Relaxed structures from a DFT study of tmm adsorbed on Ru(0001) precovered with 9.8 O per nm²

They can include metastable forms and reference structures, such as a clean host or a free molecule. Learned potentials proposed many of the starting structures, and made any amorphous part.

A slab (C4H6O10Ru64), relaxed in rev-vdW-DF2 with the first 32 atoms held:
84
Lattice="10.8425 0 0 -5.4212 9.3898 0 0 0 22.5" pbc="T T F"
Ru 0 1.565 6
Ru 2.711 1.565 6
Ru 5.421 1.565 6
Ru 8.132 1.565 6
Ru -1.355 3.912 6
Ru 1.355 3.912 6
Ru 4.066 3.912 6
Ru 6.777 3.912 6
Ru -2.711 6.26 6
Ru 0 6.26 6
Ru 2.711 6.26 6
Ru 5.421 6.26 6
Ru -4.066 8.607 6
Ru -1.355 8.607 6
Ru 1.355 8.607 6
Ru 4.066 8.607 6
Ru 1.355 0.783 8.138
Ru 4.066 0.783 8.138
Ru 6.777 0.783 8.138
Ru 9.487 0.783 8.138
Ru 0 3.13 8.138
Ru 2.711 3.13 8.138
Ru 5.421 3.13 8.138
Ru 8.132 3.13 8.138
Ru -1.355 5.477 8.138
Ru 1.355 5.477 8.138
Ru 4.066 5.477 8.138
Ru 6.777 5.477 8.138
Ru -2.711 7.825 8.138
Ru 0 7.825 8.138
Ru 2.711 7.825 8.138
Ru 5.421 7.825 8.138
Ru -0.017 1.56 10.255
Ru 2.712 1.567 10.261
Ru 5.416 1.567 10.259
Ru 8.144 1.558 10.252
Ru -1.356 3.915 10.289
Ru 1.354 3.914 10.259
Ru 4.065 3.913 10.312
Ru 6.772 3.916 10.259
Ru -2.713 6.259 10.253
Ru 0.003 6.258 10.25
Ru 2.708 6.26 10.259
Ru 5.42 6.258 10.261
Ru -4.067 8.608 10.291
Ru -1.356 8.61 10.253
Ru 1.353 8.606 10.289
Ru 4.062 8.624 10.255
Ru 1.377 0.747 12.402
Ru 4.068 0.73 12.394
Ru 6.76 0.75 12.404
Ru -0.021 3.167 12.405
Ru 8.152 3.161 12.403
Ru -1.354 5.477 12.36
Ru 1.31 5.503 12.397
Ru 6.823 5.502 12.394
Ru -2.709 7.825 12.359
Ru 0.001 7.824 12.361
Ru 2.668 7.824 12.404
Ru 5.463 7.824 12.402
Ru 9.481 0.786 12.453
Ru 2.714 3.131 12.526
Ru 5.42 3.131 12.524
Ru 4.067 5.474 12.526
O 0.023 1.575 13.63
O 8.113 1.576 13.642
O 4.069 8.582 13.63
O 2.719 1.429 13.674
O 5.418 1.43 13.672
O 1.245 3.984 13.675
O 6.891 3.982 13.672
O 2.594 6.319 13.675
O 5.543 6.32 13.674
O 4.067 3.912 13.751
C -1.357 5.593 14.522
C -1.355 7.043 14.522
C -2.61 7.769 14.521
C -0.099 7.765 14.523
H -2.274 5.122 14.892
H -0.442 5.12 14.895
H -3.477 7.213 14.892
H 0.767 7.206 14.895
H -2.559 8.799 14.892
H -0.146 8.795 14.893

A slab (C4H6O10Ru64), relaxed in rev-vdW-DF2 with the first 32 atoms held:
84
Lattice="10.8425 0 0 -5.4212 9.3898 0 0 0 22.5" pbc="T T F"
Ru 0 1.565 6
Ru 2.711 1.565 6
Ru 5.421 1.565 6
Ru 8.132 1.565 6
Ru -1.355 3.912 6
Ru 1.355 3.912 6
Ru 4.066 3.912 6
Ru 6.777 3.912 6
Ru -2.711 6.26 6
Ru 0 6.26 6
Ru 2.711 6.26 6
Ru 5.421 6.26 6
Ru -4.066 8.607 6
Ru -1.355 8.607 6
Ru 1.355 8.607 6
Ru 4.066 8.607 6
Ru 1.355 0.783 8.138
Ru 4.066 0.783 8.138
Ru 6.777 0.783 8.138
Ru 9.487 0.783 8.138
Ru 0 3.13 8.138
Ru 2.711 3.13 8.138
Ru 5.421 3.13 8.138
Ru 8.132 3.13 8.138
Ru -1.355 5.477 8.138
Ru 1.355 5.477 8.138
Ru 4.066 5.477 8.138
Ru 6.777 5.477 8.138
Ru -2.711 7.825 8.138
Ru 0 7.825 8.138
Ru 2.711 7.825 8.138
Ru 5.421 7.825 8.138
Ru 5.408 1.569 10.239
Ru 4.059 3.9 10.241
Ru 0.015 6.269 10.231
Ru 0.017 1.566 10.258
Ru 2.697 1.555 10.316
Ru 8.127 1.568 10.277
Ru -1.34 3.932 10.294
Ru 1.353 3.908 10.259
Ru 6.764 3.906 10.264
Ru -2.685 6.263 10.294
Ru 2.712 6.257 10.264
Ru 5.421 6.254 10.275
Ru -4.06 8.626 10.258
Ru -1.361 8.613 10.259
Ru 1.354 8.614 10.265
Ru 4.069 8.609 10.273
Ru 6.85 0.741 12.398
Ru 9.395 0.803 12.433
Ru -0.043 3.102 12.399
Ru 5.431 3.134 12.355
Ru 8.102 3.155 12.367
Ru 6.783 5.439 12.363
Ru 1.352 5.489 12.369
Ru 4.063 5.57 12.388
Ru 5.392 7.733 12.431
Ru -2.757 7.802 12.401
Ru 0.005 7.819 12.371
Ru 1.305 0.756 12.53
Ru 4.076 0.761 12.467
Ru 2.694 3.146 12.466
Ru -1.39 5.46 12.546
Ru 2.796 7.877 12.498
O 5.519 1.569 13.624
O 1.298 3.961 13.645
O 4.117 3.998 13.612
O 0.124 6.33 13.616
O -1.343 8.532 13.647
O -0.141 1.578 13.696
O 2.712 1.564 13.685
O -4.125 8.477 13.692
O 8.1 0.026 13.8
O 4.073 7.005 13.798
C 7.907 3.098 14.535
C 6.632 5.3 14.531
C 7.851 4.536 14.592
C -1.752 5.254 14.671
H 7 2.559 14.82
H 5.712 4.783 14.817
H 8.828 2.65 14.923
H 6.701 6.322 14.92
H -0.889 4.695 15.048
H -1.808 6.28 15.048
